Relaxed structures: P63/mmc Mg(10-10) on I4/mmm Ca4P2O(001)

6 cells of Mg(10-10) on 5 of Ca4P2O(001), with [1-210] along [1-10]; the film is strained by +0.9% and +0.9% in the plane and −0.5% along its normal. The learned potential PET-MAD placed the film on the substrate, for up to three pairs of terminations. DFT then relaxed up to 6 Å on each side of the interface, with the rest of the substrate held and the rest of the film rigid, and the same atoms of each slab alone.

The interface (Ca60Mg60O15P30), relaxed in r2SCAN+rVV10:
165
Lattice="4.4829 4.4829 0 -13.4488 8.9659 0 0 0 48" pbc="T T F"
Ca 0.003 0.005 6.877
Ca -4.481 4.488 6.877
Ca 0.002 4.488 6.877
Ca -8.963 8.971 6.877
Ca -4.481 8.971 6.877
P -2.247 2.239 7.326
P 2.236 2.239 7.326
P -6.73 6.722 7.326
P -2.247 6.722 7.326
P -6.73 11.205 7.326
O -4.484 4.481 9.347
O -0.001 4.481 9.347
O 4.482 4.481 9.347
O -8.967 8.964 9.347
O -4.484 8.964 9.347
Ca -0.003 2.241 9.39
Ca -2.244 4.482 9.388
Ca 2.239 4.482 9.388
Ca -8.969 6.724 9.39
Ca -4.486 6.724 9.39
Ca -0.003 6.724 9.39
Ca -11.21 8.965 9.388
Ca -6.727 8.965 9.388
Ca -2.244 8.965 9.388
Ca -8.969 11.207 9.39
P -2.241 2.241 11.447
P 2.241 2.242 11.447
P -6.724 6.724 11.447
P -2.242 6.724 11.447
P -6.724 11.207 11.447
Ca 0 0 12.006
Ca -4.483 4.483 12.006
Ca 0 4.483 12.006
Ca -8.966 8.966 12.006
Ca -4.483 8.966 12.006
Ca -2.241 2.241 14.31
Ca 2.241 2.242 14.31
Ca -6.724 6.724 14.31
Ca -2.242 6.724 14.31
Ca -6.724 11.207 14.31
P 0 0 14.869
P -4.483 4.483 14.869
P 0 4.483 14.869
P -8.966 8.966 14.869
P -4.483 8.966 14.869
O -2.241 2.241 16.91
Ca 0 2.242 16.91
O 2.241 2.242 16.91
Ca -6.724 4.483 16.91
Ca -2.242 4.483 16.91
Ca 2.241 4.483 16.91
Ca -8.966 6.724 16.91
O -6.724 6.724 16.91
Ca -4.483 6.724 16.91
O -2.242 6.724 16.91
Ca 0 6.724 16.91
Ca -11.207 8.966 16.91
Ca -6.724 8.966 16.91
Ca -8.966 11.207 16.91
O -6.724 11.207 16.91
P 0 0 18.951
P -4.483 4.483 18.951
P 0 4.483 18.951
P -8.966 8.966 18.951
P -4.483 8.966 18.951
Ca -2.241 2.241 19.511
Ca 2.241 2.242 19.511
Ca -6.724 6.724 19.511
Ca -2.242 6.724 19.511
Ca -6.724 11.207 19.511
Ca 0 0 21.814
Ca -4.483 4.483 21.814
Ca 0 4.483 21.814
Ca -8.966 8.966 21.814
Ca -4.483 8.966 21.814
P -2.241 2.241 22.373
P 2.241 2.242 22.373
P -6.724 6.724 22.373
P -2.242 6.724 22.373
P -6.724 11.207 22.373
Ca -0.01 6.709 24.34
Ca -2.256 8.955 24.34
O -0.001 0.021 24.447
Ca 0.01 2.248 24.355
O -4.502 4.463 24.358
Ca -2.256 4.48 24.424
O 0.008 4.477 24.393
Ca 2.252 4.477 24.364
Ca -8.971 6.735 24.365
Ca -4.486 6.71 24.424
O -8.944 8.965 24.446
Ca -6.717 8.975 24.354
O -4.489 8.973 24.393
Ca -11.195 8.98 24.519
Ca -8.951 11.219 24.519
P -2.255 6.71 26.324
P -2.28 2.283 26.427
P -6.682 6.686 26.426
P 2.227 2.29 26.459
P -6.675 11.194 26.461
Ca -4.707 4.257 26.962
Ca 0.101 4.464 26.971
Ca -4.502 9.065 26.971
Ca -0.211 0.3 27.085
Ca -8.663 8.755 27.087
Mg -2.741 6.224 28.804
Mg -2.287 2.83 29.046
Mg -6.135 6.674 29.046
Mg -10.449 10.784 28.955
Mg -7.148 11.962 28.957
Mg -0.205 5.381 30.035
Mg -3.577 8.761 30.032
Mg 0.441 2.302 30.4
Mg -4.889 4.073 30.368
Mg 2.865 4.497 30.385
Mg -8.946 7.343 30.388
Mg -6.662 9.402 30.399
Mg -10.958 9.265 31.903
Mg -8.663 11.448 31.91
Mg -1.222 4.005 32.387
Mg -7.102 5.633 32.362
Mg 1.153 6.342 32.363
Mg -4.952 7.74 32.388
Mg -1.911 7.055 32.778
Mg -0.385 0.978 33.142
Mg 1.834 3.254 33.088
Mg -7.984 8.576 33.142
Mg -5.707 10.794 33.09
Mg -4.148 4.809 33.235
Mg -2.294 2.932 34.994
Mg -0.053 5.173 34.994
Mg -6.03 6.668 34.994
Mg -12.007 8.162 34.994
Mg -3.788 8.909 34.994
Mg -9.766 10.403 34.994
Mg 0.694 2.185 35.897
Mg -5.283 3.679 35.897
Mg 2.936 4.426 35.897
Mg -3.041 5.92 35.897
Mg -9.019 7.415 35.897
Mg -6.777 9.656 35.897
Mg -1.171 4.053 37.752
Mg -7.148 5.547 37.752
Mg 1.07 6.294 37.752
Mg -4.907 7.789 37.752
Mg -10.884 9.283 37.752
Mg -8.643 11.524 37.752
Mg -0.426 1.062 38.578
Mg 1.816 3.304 38.578
Mg -4.162 4.798 38.578
Mg -1.92 7.039 38.578
Mg -7.897 8.534 38.578
Mg -5.656 10.775 38.578
Mg -2.291 2.927 40.52
Mg -0.049 5.168 40.52
Mg -6.027 6.663 40.52
Mg -12.004 8.157 40.52
Mg -3.785 8.904 40.52
Mg -9.762 10.398 40.52
Mg 0.699 2.18 41.246
Mg -5.278 3.674 41.246
Mg 2.94 4.421 41.246
Mg -3.037 5.916 41.246
Mg -9.014 7.41 41.246
Mg -6.773 9.651 41.246

The strained slab of P63/mmc Mg(10-10) alone (Mg60), relaxed in r2SCAN+rVV10:
60
Lattice="4.4829 4.4829 0 -13.4488 8.9659 0 0 0 25.6" pbc="T T F"
Mg -2.286 2.922 7.006
Mg -0.044 5.163 7.001
Mg -6.025 6.661 7.005
Mg -12 8.154 7.005
Mg -3.785 8.903 7.002
Mg -9.758 10.396 7.006
Mg 0.702 2.175 7.722
Mg -5.275 3.672 7.718
Mg 2.942 4.417 7.722
Mg -3.035 5.912 7.717
Mg -9.014 7.406 7.722
Mg -6.773 9.649 7.722
Mg -1.173 4.049 9.67
Mg -7.149 5.538 9.671
Mg 1.066 6.289 9.67
Mg -4.906 7.782 9.67
Mg -10.885 9.277 9.672
Mg -8.643 11.518 9.672
Mg -0.425 1.061 10.487
Mg 1.817 3.302 10.489
Mg -4.161 4.795 10.488
Mg -1.92 7.036 10.487
Mg -7.895 8.531 10.488
Mg -5.655 10.773 10.489
Mg -2.296 2.927 12.346
Mg -0.054 5.168 12.346
Mg -6.032 6.663 12.346
Mg -12.009 8.157 12.346
Mg -3.79 8.904 12.346
Mg -9.767 10.398 12.346
Mg 0.693 2.18 13.249
Mg -5.285 3.674 13.249
Mg 2.934 4.421 13.249
Mg -3.043 5.915 13.249
Mg -9.02 7.41 13.249
Mg -6.779 9.651 13.249
Mg -1.173 4.048 15.104
Mg -7.15 5.542 15.104
Mg 1.069 6.289 15.104
Mg -4.909 7.784 15.104
Mg -10.886 9.278 15.104
Mg -8.645 11.52 15.104
Mg -0.427 1.057 15.931
Mg 1.814 3.299 15.931
Mg -4.163 4.793 15.931
Mg -1.922 7.034 15.931
Mg -7.899 8.529 15.931
Mg -5.657 10.77 15.931
Mg -2.292 2.922 17.873
Mg -0.051 5.163 17.873
Mg -6.028 6.658 17.873
Mg -12.005 8.152 17.873
Mg -3.787 8.899 17.873
Mg -9.764 10.393 17.873
Mg 0.697 2.175 18.599
Mg -5.28 3.669 18.599
Mg 2.939 4.416 18.599
Mg -3.038 5.911 18.599
Mg -9.016 7.405 18.599
Mg -6.774 9.646 18.599
